Relaxed point defects in Zn2InAgS4 (I-4)

Each is one defect in a periodic cell, named by the atoms that it adds and removes. Nearby atoms may have rearranged, and its site needn't be the most stable one. Unless it was free, the lattice is the bulk crystal's, which may come from another functional.

Zn in place of one In atom (Ag6In5S24Zn13, charge -1), relaxed in r2SCAN+rVV10:
48
Lattice="2.7923 -8.377 -5.5341 2.7923 8.377 -5.5341 8.377 -2.7923 5.5341" pbc="T T T"
Zn 5.624 -2.738 -8.255
Zn 5.557 2.752 -8.265
Ag 8.34 -0.036 -8.248
S 4.219 -4.044 -6.915
S 6.888 -1.472 -6.818
S 4.29 1.49 -6.828
Zn 8.343 -2.749 -5.559
Zn 2.833 2.755 -5.556
In 5.582 -5.581 -5.534
Zn 2.849 -2.753 -5.51
Zn 5.581 0.003 -5.54
In 11.175 0.005 -5.52
Zn 8.321 2.741 -5.512
In 5.585 5.567 -5.537
Zn 2.808 8.359 -5.534
S 4.05 -6.965 -4.166
S 7.122 -4.205 -4.162
S 12.707 -4.213 -4.162
S 9.646 -1.385 -4.153
S 4.11 -1.294 -4.246
S 7.058 1.29 -4.243
S 4.032 4.228 -4.153
Zn 8.37 -5.582 -2.772
Ag 5.545 -2.743 -2.807
Zn 2.835 -0.026 -2.821
Zn 8.339 0.027 -2.822
Ag 5.624 2.757 -2.823
Ag 11.169 2.78 -2.767
Zn 8.369 5.576 -2.764
Ag 11.214 -2.753 -2.709
S 9.751 -9.922 -1.366
S 7.009 -6.841 -1.37
S 4.176 -4.324 -1.387
S 9.75 -4.339 -1.373
S 1.443 -1.254 -1.391
S 7.008 -1.254 -1.375
S 9.742 1.232 -1.378
S 4.159 1.262 -1.38
S 6.988 4.326 -1.377
In 8.375 -2.799 -0.004
Zn 5.571 -0.008 -0.014
In 8.386 2.792 -0.013
S 9.946 -7.005 1.37
S 6.82 -4.179 1.363
S 4.321 -1.418 1.379
S 9.906 -1.418 1.371
S 6.832 1.419 1.356
Ag 8.376 0.009 2.771

In in place of one S atom (Ag6In7S23Zn12, charge +1), loosely relaxed in r2SCAN+rVV10:
48
Lattice="2.7923 -8.377 -5.5341 2.7923 8.377 -5.5341 8.377 -2.7923 5.5341" pbc="T T T"
Zn 5.539 -2.804 -8.326
Ag 8.346 -0.096 -8.289
Zn 5.555 2.673 -8.315
S 4.207 -4.124 -6.966
S 4.15 1.42 -7.01
S 6.872 -1.57 -6.944
In 5.556 -5.651 -5.574
Zn 8.249 -2.826 -5.625
Zn 2.977 2.728 -5.548
In 5.498 -0.059 -5.4
S 9.484 -1.293 -4.306
S 4.065 -7.013 -4.176
S 7.103 -4.267 -4.21
S 12.678 -4.199 -4.16
S 3.924 -1.57 -4.166
S 4.1 4.235 -4.19
In 7.243 1.632 -4.023
Ag 11.014 -2.73 -2.922
Zn 8.389 -5.611 -2.842
Ag 5.542 -2.881 -2.774
Zn 2.776 -0.108 -2.83
Zn 8.743 -0.238 -2.458
Ag 5.338 3.018 -2.463
S 9.757 -9.928 -1.375
S 6.995 -6.855 -1.431
S 9.762 -4.37 -1.447
S 1.402 -1.272 -1.378
S 7.03 -1.307 -1.437
S 4.171 1.155 -1.419
S 7.063 4.355 -1.368
S 4.142 -4.43 -1.326
S 9.904 1.277 -1.291
Zn 5.968 -5.23 -0.2
Zn 11.132 -5.692 -0.083
In 8.399 -8.373 -0.038
In 2.83 -2.755 -0.031
In 8.561 -2.736 -0.041
Zn 5.634 -0.03 -0.033
In 8.406 2.773 0.007
Zn 11.165 5.559 0.001
S 4.366 -1.41 1.346
S 6.86 1.381 1.324
S 9.923 -7.073 1.36
S 7.023 -4.019 1.378
S 10.026 -1.382 1.367
Ag 8.422 -5.612 2.704
Zn 5.611 -2.757 2.735
Ag 8.371 -0.068 2.721

In in place of one S atom (Ag6In7S23Zn12, charge +3), loosely relaxed in r2SCAN+rVV10:
48
Lattice="2.7923 -8.377 -5.5341 2.7923 8.377 -5.5341 8.377 -2.7923 5.5341" pbc="T T T"
Zn 5.587 -0.02 -11.048
Zn 5.524 -2.88 -8.425
Ag 8.367 0.008 -8.128
S 4.119 1.631 -7.018
S 4.249 -4.063 -6.902
S 6.863 -1.574 -6.929
In 4.979 -0.303 -5.887
In 5.607 -5.665 -5.582
Zn 8.28 -2.911 -5.563
Zn 2.818 2.864 -5.503
In 7.716 0.71 -5.154
S 9.494 -1.259 -4.273
S 4.105 -7.023 -4.163
S 7.096 -4.268 -4.154
S 12.663 -4.187 -4.152
S 4.125 4.212 -4.188
S 3.972 -1.512 -4.087
Zn 2.87 -5.644 -2.848
Zn 8.468 -5.563 -2.847
Ag 11.079 -2.769 -2.794
Zn 2.783 -0.01 -2.757
Ag 5.611 -2.87 -2.724
Ag 5.389 2.976 -2.496
Zn 8.706 -0.334 -2.309
S 9.79 -9.933 -1.379
S 4.072 -4.32 -1.364
S 9.751 -4.334 -1.359
S 1.396 -1.231 -1.379
S 4.226 1.171 -1.396
S 9.801 1.341 -1.354
S 7.03 4.372 -1.375
S 7.051 -6.803 -1.324
S 7.001 -1.351 -1.308
Zn 5.948 -4.986 -0.374
In 8.534 -8.389 -0.003
Zn 11.137 -5.684 -0.024
In 2.79 -2.685 0.015
Zn 5.606 -0.012 0.045
In 8.338 2.806 0.018
In 8.483 -2.784 0.114
S 9.941 -7.022 1.414
S 6.886 -4.121 1.448
S 4.307 -1.357 1.424
S 10.008 -1.372 1.389
S 6.883 1.372 1.388
Ag 8.45 -5.576 2.745
Zn 5.568 -2.719 2.762
Ag 8.424 -0.023 2.803

In in place of one S atom (Ag6In7S23Zn12, charge -1), loosely relaxed in r2SCAN+rVV10:
48
Lattice="2.7923 -8.377 -5.5341 2.7923 8.377 -5.5341 8.377 -2.7923 5.5341" pbc="T T T"
Zn 5.613 -2.845 -8.347
Ag 8.328 -0.011 -8.273
S 4.154 1.495 -7.081
S 4.239 -4.121 -6.968
S 6.918 -1.592 -6.96
Zn 8.347 -2.731 -5.564
In 11.035 0.035 -5.563
In 5.568 -5.646 -5.545
Zn 13.923 -2.786 -5.531
In 5.594 0.069 -5.489
Zn 2.998 2.683 -5.504
S 3.92 -1.456 -4.284
S 4.012 -6.96 -4.169
S 7.156 -4.254 -4.247
S 9.419 -1.205 -4.161
S 4.193 4.163 -4.152
S 12.714 -4.22 -4.141
In 7.244 1.622 -3.928
Ag 11.031 -2.722 -2.97
Ag 5.698 -2.635 -3.006
Zn 8.403 -5.597 -2.83
Zn 2.729 -5.548 -2.807
Zn 2.812 -0.121 -2.792
Ag 11.155 2.736 -2.748
Zn 8.297 0.023 -2.342
Ag 5.374 2.993 -2.31
S 4.152 -4.134 -1.631
S 6.977 -6.768 -1.467
S 9.795 -4.346 -1.47
S 1.38 -1.26 -1.355
S 9.695 -9.892 -1.342
S 4.163 1.112 -1.32
S 7.109 4.389 -1.299
S 7.032 -1.474 -1.217
S 9.924 1.194 -1.196
Zn 5.5 -5.378 -0.192
Zn 11.134 -5.675 -0.101
In 2.843 -2.784 -0.051
Zn 5.651 -0.106 0.043
In 8.45 2.746 -0.006
In 8.567 -2.877 0.108
S 9.847 -7.022 1.287
S 6.879 1.387 1.337
S 6.928 -4.17 1.35
S 4.322 -1.442 1.414
S 10.036 -1.4 1.43
Zn 5.664 -2.818 2.716
Ag 8.36 -0.08 2.752

In in place of one S atom (Ag6In7S23Zn12, charge -3), loosely relaxed in r2SCAN+rVV10:
48
Lattice="2.7923 -8.377 -5.5341 2.7923 8.377 -5.5341 8.377 -2.7923 5.5341" pbc="T T T"
Zn 5.63 -2.906 -8.352
Zn 5.41 2.831 -8.415
S 7.054 -1.696 -7.056
S 4.209 -4.12 -6.97
S 4.325 1.45 -6.959
In 5.539 -5.666 -5.566
Zn 8.461 -2.807 -5.61
In 5.978 0.033 -5.474
Zn 3.014 2.644 -5.524
In 10.044 0.722 -4.856
S 4.031 -1.393 -4.356
S 7.146 -4.266 -4.335
S 12.84 -4.324 -4.263
S 3.959 -6.967 -4.21
S 4.171 4.135 -4.177
S 9.611 -1.701 -3.991
In 7.477 1.73 -3.888
Ag 5.727 -2.673 -3.032
Zn 8.459 -5.564 -2.929
Ag 5.552 -8.363 -2.801
Ag 11.401 -2.934 -2.793
Zn 2.871 -0.15 -2.828
Ag 11.16 2.757 -2.721
Zn 8.351 -0.262 -2.593
Ag 5.486 2.857 -2.481
S 6.931 -6.637 -1.675
S 4.044 -4.077 -1.711
S 9.807 -4.374 -1.449
S 1.402 -1.234 -1.385
S 4.156 1.123 -1.325
S 9.917 1.065 -1.259
S 7.156 4.322 -1.343
S 9.548 -9.799 -1.236
S 7 -1.47 -1.219
Zn 5.436 -5.329 -0.367
In 8.499 2.685 -0.087
Zn 11.119 -5.681 -0.024
In 2.805 -2.779 -0.034
Zn 5.64 -0.083 0.042
In 8.578 -2.865 0.082
S 9.757 -7.058 1.218
S 6.919 -4.13 1.315
S 6.949 1.363 1.316
S 4.339 -1.468 1.389
S 10.041 -1.411 1.439
Zn 5.757 -2.757 2.784
Ag 8.306 -0.206 2.85
Zn 8.259 -2.697 5.384

In in place of one S atom (Ag6In7S23Zn12, charge +2, atomic moments summing to 0.6 μB), relaxed in r2SCAN+rVV10:
48
Lattice="2.7923 -8.377 -5.5341 2.7923 8.377 -5.5341 8.377 -2.7923 5.5341" pbc="T T T"
Zn 5.54 2.668 -8.379
Zn 5.535 -2.783 -8.331
Ag 8.335 -0.071 -8.35
S 4.15 1.46 -6.988
S 4.24 -4.093 -6.942
S 6.931 -1.566 -6.948
In 5.576 -5.635 -5.553
Zn 2.83 -2.851 -5.582
Zn 8.287 -2.837 -5.582
In 5.49 -0.089 -5.561
Zn 2.901 2.742 -5.527
S 9.507 -1.263 -4.308
S 4.048 -7.017 -4.213
S 7.131 -4.266 -4.181
S 12.676 -4.167 -4.151
S 4.068 4.237 -4.191
S 4.046 -1.508 -4.127
In 7.227 1.682 -3.925
Ag 10.993 -2.718 -2.9
Zn 8.443 -5.623 -2.841
Zn 2.808 -0.086 -2.797
Ag 5.559 -2.955 -2.698
Ag 5.3 3.044 -2.454
Zn 8.754 -0.36 -2.393
S 7.001 -6.87 -1.483
S 9.737 -9.928 -1.407
S 9.785 -4.368 -1.41
S 7.03 -1.372 -1.372
S 1.383 -1.272 -1.418
S 4.19 1.164 -1.388
S 7.062 4.341 -1.364
S 4.04 -4.434 -1.337
S 9.855 1.273 -1.323
Zn 5.992 -5.126 -0.476
In 8.423 -8.344 -0.063
In 8.528 -2.822 0.042
In 2.783 -2.723 -0.023
Zn 5.654 -0.03 -0.011
In 8.409 2.779 0.039
Zn 11.145 5.563 -0.044
S 9.943 -7.038 1.338
S 4.357 -1.414 1.334
S 6.896 1.359 1.347
S 6.884 -4.155 1.356
S 10.004 -1.417 1.388
Ag 8.417 -5.627 2.692
Zn 5.581 -2.763 2.721
Ag 8.419 -0.061 2.777

In in place of one S atom (Ag6In7S23Zn12, charge -2, atomic moments summing to 0.6 μB), loosely relaxed in r2SCAN+rVV10:
48
Lattice="2.7923 -8.377 -5.5341 2.7923 8.377 -5.5341 8.377 -2.7923 5.5341" pbc="T T T"
Zn 5.65 -2.907 -8.351
Ag 8.316 -0.015 -8.341
S 4.224 -4.13 -6.989
S 7.006 -1.654 -7.013
S 4.227 1.471 -7.025
In 5.552 -5.653 -5.56
Zn 8.423 -2.804 -5.61
In 5.826 0.099 -5.554
Zn 2.991 2.653 -5.499
In 10.183 0.762 -4.923
S 7.159 -4.26 -4.302
S 4.046 -1.396 -4.341
S 3.974 -6.969 -4.215
S 12.836 -4.316 -4.243
S 4.202 4.106 -4.151
S 9.542 -1.552 -4.042
In 7.496 1.583 -3.928
Ag 5.674 -2.723 -2.992
Zn 2.657 -5.561 -2.882
Zn 8.509 -5.56 -2.937
Ag 11.302 -2.891 -2.913
Zn 2.856 -0.146 -2.825
Ag 11.164 2.773 -2.748
Ag 5.55 2.798 -2.491
Zn 8.398 -0.236 -2.44
S 6.992 -6.699 -1.717
S 4.08 -4.179 -1.62
S 9.811 -4.335 -1.452
S 1.403 -1.25 -1.377
S 7.135 4.324 -1.353
S 4.152 1.125 -1.33
S 9.936 1.107 -1.253
S 9.538 -9.793 -1.209
S 6.97 -1.475 -1.217
Zn 5.586 -5.396 -0.368
Zn 11.161 -5.659 -0.079
In 8.489 2.708 -0.071
In 2.811 -2.79 -0.029
In 8.533 -2.875 0.086
Zn 5.619 -0.069 0.055
S 9.816 -7.016 1.228
S 6.878 -4.144 1.34
S 6.966 1.351 1.316
S 4.329 -1.464 1.393
S 10.01 -1.431 1.431
Zn 5.736 -2.723 2.802
Ag 8.301 -0.217 2.873
Zn 8.256 -2.703 5.392

In in place of one Ag atom (Ag5In7S24Zn12, charge +2), relaxed in r2SCAN+rVV10:
48
Lattice="2.7923 -8.377 -5.5341 2.7923 8.377 -5.5341 8.377 -2.7923 5.5341" pbc="T T T"
Zn 5.552 -2.763 -8.248
S 4.181 -4.05 -6.926
S 6.976 -1.519 -6.917
S 4.218 1.533 -6.927
In 5.517 -0.057 -5.581
In 5.52 -5.522 -5.485
Zn 8.318 -2.758 -5.488
S 4.047 -6.979 -4.181
S 7.129 -4.222 -4.159
S 12.735 -4.223 -4.178
S 4.048 -1.409 -4.156
S 9.621 -1.37 -4.172
S 4.086 4.208 -4.156
S 7.097 1.371 -4.141
Ag 5.596 -8.342 -2.767
Zn 2.795 -5.598 -2.797
Ag 5.595 -2.814 -2.756
Ag 11.173 -2.803 -2.781
Zn 2.757 -0.024 -2.848
In 5.586 2.789 -2.761
Zn 8.36 -5.58 -2.73
Zn 8.422 -0.049 -2.709
S 9.701 -9.95 -1.364
S 4.169 -4.361 -1.386
S 9.757 -4.328 -1.382
S 7.005 -1.27 -1.375
S 1.446 -1.23 -1.378
S 4.167 1.279 -1.39
S 9.796 1.262 -1.377
S 6.999 4.302 -1.381
S 6.987 -6.838 -1.35
In 2.871 -2.745 -0.079
In 8.382 -8.366 0.005
Zn 11.138 -5.592 -0.004
Zn 5.624 -5.533 -0.016
In 8.388 -2.81 -0.007
Zn 11.148 -0.071 -0.032
Zn 5.66 -0.023 0.025
In 8.429 2.717 0.066
S 9.923 -7.012 1.372
S 6.854 -4.172 1.385
S 4.326 -1.381 1.36
S 9.889 -1.4 1.377
S 6.821 1.426 1.396
Zn 5.604 -2.764 2.697
Ag 8.422 -5.572 2.759
Ag 8.327 -0.026 2.797
Zn 8.373 -2.786 5.508

In in place of one Ag atom (Ag5In7S24Zn12, charge +1, atomic moments summing to 0.7 μB), relaxed in r2SCAN+rVV10:
48
Lattice="2.7923 -8.377 -5.5341 2.7923 8.377 -5.5341 8.377 -2.7923 5.5341" pbc="T T T"
Zn 5.566 -2.778 -8.27
Zn 5.573 2.793 -8.299
S 4.202 -4.041 -6.904
S 6.985 -1.551 -6.927
S 4.212 1.529 -6.915
In 5.557 -0.054 -5.588
In 5.53 -5.557 -5.476
Zn 8.344 -2.763 -5.49
S 7.126 -4.212 -4.154
S 12.736 -4.203 -4.152
S 4.041 -1.393 -4.168
S 9.64 -1.381 -4.159
S 7.171 1.312 -4.221
S 4.014 4.265 -4.236
S 4.024 -6.97 -4.143
Ag 5.592 -8.36 -2.774
Zn 8.379 -5.586 -2.763
Ag 5.586 -2.792 -2.758
Ag 11.173 -2.807 -2.775
Zn 2.757 -0.021 -2.821
In 5.577 2.78 -2.764
Zn 8.416 -0.038 -2.736
S 9.747 -9.915 -1.368
S 7.015 -6.845 -1.388
S 4.168 -4.34 -1.377
S 9.751 -4.33 -1.38
S 7.004 -1.253 -1.373
S 1.398 -1.236 -1.401
S 9.763 1.263 -1.387
S 4.103 1.201 -1.301
S 7.057 4.357 -1.31
In 2.825 -2.736 -0.072
In 8.377 -8.377 -0.001
Zn 5.628 -5.565 -0.043
Zn 11.139 -5.593 -0.001
In 8.382 -2.803 -0.007
Zn 5.63 -0.04 0.048
Zn 11.141 -0.045 -0.045
In 8.434 2.756 0.058
S 9.915 -7.013 1.374
S 6.831 -4.168 1.365
S 4.327 -1.42 1.384
S 9.905 -1.403 1.366
S 6.841 1.418 1.379
Ag 8.386 -5.581 2.745
Zn 5.613 -2.771 2.746
Ag 8.371 -0.001 2.782
Zn 8.376 -2.783 5.527

In in place of one Zn atom (Ag6In7S24Zn11, charge +1), loosely relaxed in r2SCAN+rVV10:
48
Lattice="2.7923 -8.377 -5.5341 2.7923 8.377 -5.5341 8.377 -2.7923 5.5341" pbc="T T T"
Zn 5.609 -2.83 -8.27
Ag 8.415 -0.033 -8.256
Zn 5.559 2.82 -8.261
S 4.21 -4.058 -6.901
S 6.957 -1.541 -6.91
S 4.215 1.536 -6.903
In 5.65 -5.538 -5.556
Zn 2.807 -2.782 -5.533
Zn 8.394 -2.773 -5.538
In 5.598 0.002 -5.533
In 11.123 0.057 -5.511
Zn 8.369 2.781 -5.521
In 5.617 5.524 -5.509
S 7.148 -4.177 -4.159
S 4.064 -1.377 -4.174
S 9.634 -1.363 -4.163
S 7.121 1.375 -4.152
S 4.025 4.199 -4.172
S 4.119 -6.909 -4.104
S 12.626 -4.273 -4.099
Zn 8.374 -5.573 -2.777
Ag 5.592 -2.779 -2.764
Zn 2.825 0.011 -2.811
Zn 8.368 -0.002 -2.766
Ag 11.129 2.737 -2.813
Ag 5.573 2.791 -2.762
Zn 8.342 5.55 -2.805
Ag 11.123 -2.756 -2.718
S 9.69 -9.839 -1.445
S 6.993 -6.809 -1.381
S 4.19 -4.336 -1.378
S 9.748 -4.349 -1.367
S 1.467 -1.336 -1.448
S 7.009 -1.256 -1.374
S 4.155 1.24 -1.374
S 9.748 1.242 -1.367
S 7 4.334 -1.376
In 8.371 -2.805 -0.013
Zn 5.572 -0.03 -0.02
Zn 11.154 -0.025 0.001
In 8.318 2.736 -0.035
In 11.164 5.578 -0.009
S 9.941 -7.014 1.36
S 6.835 -4.17 1.369
S 4.316 -1.426 1.365
S 9.907 -1.437 1.37
S 6.794 1.399 1.362
Ag 8.413 0.045 2.707

In in place of one Zn atom (Ag6In7S24Zn11, charge -1), loosely relaxed in r2SCAN+rVV10:
48
Lattice="2.7923 -8.377 -5.5341 2.7923 8.377 -5.5341 8.377 -2.7923 5.5341" pbc="T T T"
Zn 5.574 2.837 -8.261
Zn 5.607 -2.852 -8.244
S 4.217 -4.057 -6.866
S 7.003 -1.563 -6.929
S 4.205 1.582 -6.898
In 5.613 0 -5.597
In 5.598 5.507 -5.56
In 5.652 -5.551 -5.51
Zn 2.803 -2.788 -5.525
Zn 8.411 -2.764 -5.529
Zn 8.368 2.792 -5.499
S 4.096 -1.379 -4.204
S 9.643 -1.346 -4.157
S 7.122 1.366 -4.155
S 4.024 4.191 -4.166
S 4.119 -6.874 -4.068
S 7.2 -4.162 -4.142
S 12.549 -4.379 -4.008
Ag 5.624 -8.386 -2.757
Zn 8.39 -5.576 -2.755
Ag 5.597 -2.793 -2.785
Zn 2.877 -0.002 -2.815
Zn 8.365 -0.009 -2.761
Ag 11.127 2.735 -2.804
Ag 5.596 2.806 -2.766
Zn 8.313 5.598 -2.791
Ag 11.155 -2.733 -2.734
S 9.629 -9.749 -1.507
S 1.547 -1.381 -1.524
S 6.96 -6.765 -1.382
S 4.223 -4.347 -1.373
S 9.765 -4.338 -1.357
S 6.997 -1.252 -1.369
S 9.746 1.227 -1.37
S 4.182 1.251 -1.383
S 6.992 4.357 -1.372
In 8.315 -8.298 -0.019
In 8.358 -2.816 -0.004
Zn 5.544 -0.039 -0.019
Zn 11.139 -0.014 0.011
In 8.281 2.709 -0.014
In 11.113 5.529 -0.03
S 4.276 -1.439 1.334
S 9.929 -7.015 1.354
S 6.811 -4.158 1.406
S 9.924 -1.453 1.375
S 6.751 1.349 1.39
Ag 8.453 0.056 2.714

One Ag vacancy (Ag11In12S48Zn24, charge -1), relaxed in r2SCAN+rVV10:
95
Lattice="-8.377 -8.377 -5.5341 8.377 -8.377 -5.5341 5.5846 -5.5846 11.0682" pbc="T T T"
S 1.25 -15.336 -9.696
Zn -0.007 -13.968 -8.282
S -1.383 -15.223 -6.899
S 1.372 -12.707 -6.9
In 0.031 -16.691 -5.464
Zn 2.733 -13.999 -5.474
Zn -2.729 -13.92 -5.472
In -5.572 -11.166 -5.528
In -0.034 -11.233 -5.465
In 5.568 -11.175 -5.525
Zn -2.786 -8.386 -5.534
Zn 2.777 -8.386 -5.541
S 4.024 -18.099 -4.153
S 4.03 -12.539 -4.157
S -4.028 -9.807 -4.151
S 1.539 -9.804 -4.168
S 7.118 -9.795 -4.162
S 4.039 -6.958 -4.171
S -1.545 -6.947 -4.159
S 1.42 -15.258 -4.042
S -1.425 -12.659 -4.038
Zn 2.743 -16.68 -2.808
Ag 5.575 -13.964 -2.768
Zn -2.744 -11.23 -2.806
Ag -5.582 -8.383 -2.763
Ag 0 -8.38 -2.766
Ag 5.569 -8.38 -2.754
Zn -2.815 -5.588 -2.757
Zn 2.81 -5.569 -2.762
Zn 2.719 -11.221 -2.728
Zn 8.383 -11.142 -2.746
S -1.3 -15.389 -1.494
S 1.298 -12.537 -1.489
S 1.418 -17.992 -1.385
S 4.152 -15.499 -1.368
S -4.155 -12.416 -1.369
S 7.003 -12.417 -1.375
S -1.423 -9.929 -1.374
S 4.14 -9.943 -1.381
S 1.426 -6.829 -1.374
S -1.424 -4.331 -1.372
S 9.742 -9.891 -1.336
S -4.184 -6.829 -1.347
S 4.186 -4.335 -1.346
Zn -0.041 -16.699 -0.061
In -2.727 -13.992 -0.073
In 2.725 -13.929 -0.063
Zn 0.039 -11.228 -0.055
In 2.78 -19.532 -0.012
Zn 5.565 -16.752 -0.004
In 8.375 -13.965 -0.008
Zn -5.571 -11.164 -0.001
Zn 5.576 -11.165 0.006
In -2.794 -8.39 -0.011
In 2.809 -8.375 0.004
Zn 0.008 -5.578 0.003
Zn -0.004 -0.003 -0.002
S 4.308 -12.608 1.346
S 1.25 -9.764 1.345
S 4.334 -18.181 1.375
S 1.255 -15.343 1.366
S 6.832 -15.335 1.368
S -1.26 -12.584 1.366
S 9.914 -12.59 1.365
S 6.83 -9.742 1.364
S -1.252 -7.005 1.365
S 4.344 -7.005 1.376
S 1.248 -4.148 1.383
Zn -0.001 -13.964 2.746
Zn 11.184 -13.964 2.746
Ag -2.803 -11.167 2.748
Zn -0.004 -8.398 2.749
Ag 8.368 -16.756 2.772
Ag 2.791 -16.748 2.768
Zn 5.553 -13.974 2.762
Ag 2.799 -11.166 2.761
Ag 8.368 -11.164 2.763
Zn 5.649 -8.328 2.805
Ag 2.799 -5.583 2.769
S -1.366 -15.214 4.164
S 4.224 -15.239 4.191
S 9.805 -15.206 4.15
S 1.374 -12.715 4.161
S 6.939 -12.715 4.152
S 12.54 -12.708 4.161
S -1.38 -9.632 4.162
S 4.232 -9.616 4.151
S 1.367 -7.137 4.151
In -0.001 -11.174 5.531
In 5.588 -11.16 5.537
Zn 2.811 -8.371 5.528
S 1.543 -9.79 6.897
S 7.142 -9.783 6.892
S 4.073 -6.942 6.877
Ag 5.583 -8.377 8.295
